Relaxed structures: PtTe2 on PdS2

In the stack, the two sheets are strained by up to about 3% to share a cell.

The stack (Pd14Pt15S28Te30), relaxed in r2SCAN+rVV10:
87
Lattice="12.011 0 0 2.3563 17.185 0 0 0 21.4759" pbc="T T F"
S 7.95 8.888 6.945
S 5.771 0.765 6.988
S 10.363 1.504 6.995
S 0.967 3.242 6.965
S 5.542 3.962 6.993
S 8.168 5.694 6.962
S 12.754 6.425 7.003
S 3.36 8.135 6.992
S 10.561 10.607 6.959
S 3.134 11.338 6.981
S 5.746 13.054 6.99
S 10.327 13.789 6.987
S 12.946 15.506 6.996
S 5.513 16.235 6.99
Pd 7.188 2.447 7.644
Pd 10.803 3.681 7.649
Pd 12.006 -0.001 7.679
Pd 3.597 1.218 7.655
Pd 2.386 4.91 7.674
Pd 5.994 6.13 7.66
Pd 9.585 7.371 7.652
Pd 1.185 8.592 7.669
Pd 4.777 9.822 7.65
Pd 8.385 11.048 7.653
Pd 11.974 12.277 7.658
Pd 3.57 13.501 7.679
Pd 7.163 14.728 7.674
Pd 10.767 15.951 7.668
S 8.839 0.942 8.297
S 1.412 1.693 8.305
S 4.035 3.382 8.306
S 8.622 4.123 8.263
S 11.23 5.859 8.305
S 3.817 6.589 8.339
S 6.443 8.316 8.259
S 11.008 9.064 8.303
S 1.63 10.767 8.302
S 6.205 11.499 8.312
S 8.828 13.221 8.315
S 13.391 13.952 8.324
S 4.019 15.677 8.336
S 8.584 16.406 8.326
Te 10.618 15.057 11.645
Te 2.34 1.292 11.685
Te 6.326 1.324 11.654
Te 10.35 1.316 11.667
Te 12.417 4.734 11.668
Te 4.401 4.766 11.686
Te 8.391 4.769 11.713
Te 2.458 8.191 11.662
Te 6.457 8.175 11.722
Te 10.456 8.165 11.695
Te 4.516 11.619 11.664
Te 8.535 11.604 11.668
Te 12.528 11.625 11.673
Te 2.602 15.064 11.68
Te 6.609 15.051 11.65
Pt 8.322 0.172 13.042
Pt 8.602 13.915 13.045
Pt 0.316 0.17 13.074
Pt 4.324 0.161 13.062
Pt 2.39 3.6 13.065
Pt 6.386 3.607 13.077
Pt 10.395 3.608 13.07
Pt 4.444 7.048 13.088
Pt 8.456 7.046 13.112
Pt 12.465 7.037 13.062
Pt 2.514 10.484 13.063
Pt 6.52 10.486 13.071
Pt 10.528 10.477 13.068
Pt 4.598 13.919 13.058
Pt 12.601 13.922 13.064
Te 8.68 16.207 14.446
Te 0.379 2.47 14.46
Te 4.38 2.454 14.463
Te 8.382 2.459 14.454
Te 2.435 5.894 14.464
Te 6.432 5.9 14.484
Te 10.465 5.901 14.473
Te 12.521 9.333 14.459
Te 4.504 9.355 14.467
Te 8.514 9.36 14.476
Te 2.584 12.782 14.456
Te 6.593 12.788 14.45
Te 10.588 12.778 14.451
Te 4.671 16.21 14.46
Te 12.66 16.221 14.453
